Relaxed surfaces of GaVO3 (P63/mmc)

Miller indices refer to the conventional cell with roughly a = 3.3 Å, c = 11.8 Å. A slab's termination, or an adsorbate's site, needn't be the most stable one. Unless it was free, the lattice is the bulk crystal's, which may come from another functional.

A (0001) slab (8 Ga, 24 O and 8 V atoms, net moment 16 μB), relaxed in r2SCAN+U:
40
Lattice="3.2122 5.5636 0 -3.2122 5.5636 0 0 0 26.1746" pbc="T T F"
O 0.075 4.797 5.299
O 0.076 10.359 5.299
Ga -1.53 4.789 6.071
Ga 1.682 4.791 6.069
O -1.545 4.762 7.875
O 1.664 4.762 7.873
O -0.006 1.907 8.061
O -0.006 7.469 8.074
V 0.027 0.131 8.922
V -1.603 2.801 8.928
V 1.601 2.799 8.916
V 0.029 5.695 8.93
O 0.032 3.843 9.816
O 0.027 9.418 9.821
O -1.639 6.475 9.911
O 1.59 6.478 9.91
O 1.617 2.849 11.729
O -1.597 2.851 11.719
Ga 0.009 3.779 11.799
Ga 0.007 9.346 11.792
O -0.02 5.629 11.925
Ga -1.622 6.561 11.882
Ga 1.584 6.564 11.882
O -0.022 0.071 11.983
O 0.013 3.696 13.765
O 0.012 9.257 13.766
O -1.625 6.626 13.859
O 1.55 6.632 13.856
V 1.57 2.909 14.746
V 3.2 5.58 14.729
V -1.646 2.912 14.752
V -0.009 5.579 14.774
O -1.612 4.684 15.61
O 1.604 4.685 15.607
O -0.067 1.973 15.795
O -0.068 7.548 15.808
Ga -0.083 2.032 17.599
Ga -0.083 7.606 17.61
O -1.691 7.62 18.376
O 1.526 7.618 18.376

A (0001) slab with H2O added as an adsorbate (8 Ga, 2 H, 25 O and 8 V atoms, net moment 16 μB), relaxed in r2SCAN+U with the first 12 atoms held:
43
Lattice="3.2122 5.5636 0 -3.2122 5.5636 0 0 0 26.1746" pbc="T T F"
O 0.075 4.797 5.299
O 0.076 10.359 5.299
Ga -1.53 4.789 6.071
Ga 1.682 4.791 6.069
O -1.545 4.762 7.875
O 1.664 4.762 7.873
O -0.006 1.907 8.061
O -0.006 7.469 8.074
V 0.027 0.131 8.922
V -1.603 2.801 8.928
V 1.601 2.799 8.916
V 0.029 5.695 8.93
O 0.017 3.838 9.794
O 0.047 9.444 9.836
O -1.654 6.465 9.9
O 1.613 6.479 9.918
O 1.619 2.853 11.643
O -1.591 2.859 11.726
Ga 0.017 3.776 11.819
O -0.018 5.621 11.845
Ga -1.603 6.57 11.835
Ga 0.007 9.339 11.802
Ga 1.574 6.57 11.874
O -0.012 0.077 12.123
O 0.068 3.715 13.767
O 1.501 6.629 13.824
O -1.551 6.66 13.783
O -0.033 9.229 13.763
V 0.019 0.058 14.49
V 1.589 2.832 14.763
V -1.605 2.882 14.801
V -0.052 5.62 14.79
O -1.628 4.728 15.46
O -0.036 1.874 15.7
O 1.608 4.714 15.653
O -0.054 7.537 15.8
H 1.933 4.895 16.603
Ga -0.097 1.62 17.607
Ga -0.076 7.82 17.645
O 2.807 5.332 17.805
O -1.725 7.81 18.246
O 1.565 7.915 18.243
H 2.338 5.187 18.634

A (0001) slab with H2O added as an adsorbate (8 Ga, 2 H, 25 O and 8 V atoms, net moment 16 μB), relaxed in r2SCAN+U with the first 12 atoms held:
43
Lattice="3.2122 5.5636 0 -3.2122 5.5636 0 0 0 26.1746" pbc="T T F"
O 0.075 4.797 5.299
O 0.076 10.359 5.299
Ga -1.53 4.789 6.071
Ga 1.682 4.791 6.069
O -1.545 4.762 7.875
O 1.664 4.762 7.873
O -0.006 1.907 8.061
O -0.006 7.469 8.074
V 0.027 0.131 8.922
V -1.603 2.801 8.928
V 1.601 2.799 8.916
V 0.029 5.695 8.93
O 0.035 3.84 9.792
O 0.029 9.446 9.832
O -1.659 6.466 9.913
O 1.612 6.471 9.909
O -1.59 2.857 11.666
O 1.624 2.854 11.676
Ga 0.015 3.773 11.811
O -0.021 5.619 11.847
Ga 0.014 9.341 11.795
Ga -1.604 6.571 11.859
Ga 1.566 6.575 11.856
O -0.023 0.08 12.134
O 0.033 3.694 13.752
O -1.57 6.648 13.81
O 1.485 6.656 13.802
O 0.026 9.237 13.752
V -0.025 0.055 14.448
V -1.597 2.889 14.794
V 1.599 2.877 14.77
V -0.004 5.592 14.786
O -1.603 4.71 15.572
O 1.604 4.709 15.561
O -0.061 1.893 15.714
O -0.052 7.561 15.809
H -2.438 4.926 16.928
H 2.425 4.91 16.951
O -0.004 10.713 17.542
Ga -0.053 1.567 17.576
Ga -0.057 7.568 17.657
O 1.567 7.526 18.31
O -1.684 7.581 18.304

A (0001) slab (8 Ga, 24 O and 8 V atoms, net moment 16 μB), relaxed in r2SCAN+U with the first 12 atoms held:
40
Lattice="3.2122 5.5636 0 -3.2122 5.5636 0 0 0 26.1746" pbc="T T F"
O 0.075 4.797 5.299
O 0.076 10.359 5.299
Ga -1.53 4.789 6.071
Ga 1.682 4.791 6.069
O -1.545 4.762 7.875
O 1.664 4.762 7.873
O -0.006 1.907 8.061
O -0.006 7.469 8.074
V 0.027 0.131 8.922
V -1.603 2.801 8.928
V 1.601 2.799 8.916
V 0.029 5.695 8.93
O 0.033 3.843 9.797
O 0.029 9.439 9.822
O -1.653 6.465 9.915
O 1.605 6.47 9.913
O -1.593 2.857 11.675
O 1.623 2.854 11.678
Ga 0.014 3.774 11.796
Ga 0.011 9.343 11.784
O -0.021 5.62 11.882
Ga -1.611 6.57 11.873
Ga 1.573 6.573 11.871
O -0.023 0.072 12.099
O 0.029 3.677 13.749
O -1.59 6.658 13.823
O 1.506 6.662 13.818
O 0.019 9.23 13.75
V 3.194 5.581 14.533
V -1.621 2.919 14.778
V 1.596 2.906 14.764
V 0 5.576 14.753
O -1.61 4.718 15.543
O 1.61 4.712 15.553
O -0.068 1.933 15.758
O -0.059 7.543 15.812
Ga -0.09 1.627 17.54
Ga -0.09 7.231 17.59
O -1.705 7.117 18.329
O 1.525 7.123 18.331

A (0001) slab with NH3 added as an adsorbate (8 Ga, 3 H, 1 N, 24 O and 8 V atoms, net moment 16 μB), relaxed in r2SCAN+U with the first 12 atoms held:
44
Lattice="3.2122 5.5636 0 -3.2122 5.5636 0 0 0 26.1746" pbc="T T F"
O 0.075 4.797 5.299
O 0.076 10.359 5.299
Ga -1.53 4.789 6.071
Ga 1.682 4.791 6.069
O -1.545 4.762 7.875
O 1.664 4.762 7.873
O -0.006 1.907 8.061
O -0.006 7.469 8.074
V 0.027 0.131 8.922
V -1.603 2.801 8.928
V 1.601 2.799 8.916
V 0.029 5.695 8.93
O 0.036 3.875 9.826
O 0.026 9.407 9.795
O -1.611 6.469 9.912
O 1.563 6.465 9.914
O -1.588 2.853 11.665
O 1.619 2.853 11.688
Ga 0.013 3.779 11.784
Ga 0.013 9.337 11.802
O -0.021 0.054 11.871
Ga -1.644 6.57 11.869
Ga 1.607 6.569 11.869
O -0.021 5.64 12.11
O 0.013 3.674 13.741
O -1.708 6.645 13.821
O 1.629 6.647 13.821
O 0.035 9.245 13.751
V -0.018 5.59 14.501
V -1.617 2.887 14.748
V -0.002 0.023 14.808
V 1.584 2.905 14.768
O -1.59 4.702 15.586
O 1.596 4.704 15.562
O -0.069 7.501 15.737
O -0.06 1.991 15.797
H -0.828 4.439 17.271
Ga -0.082 7.234 17.538
Ga -0.08 2.068 17.645
H 0.782 4.466 17.593
N -0.106 4.077 17.92
O -1.672 7.118 18.308
O 1.512 7.104 18.298
H -0.295 4.393 18.865
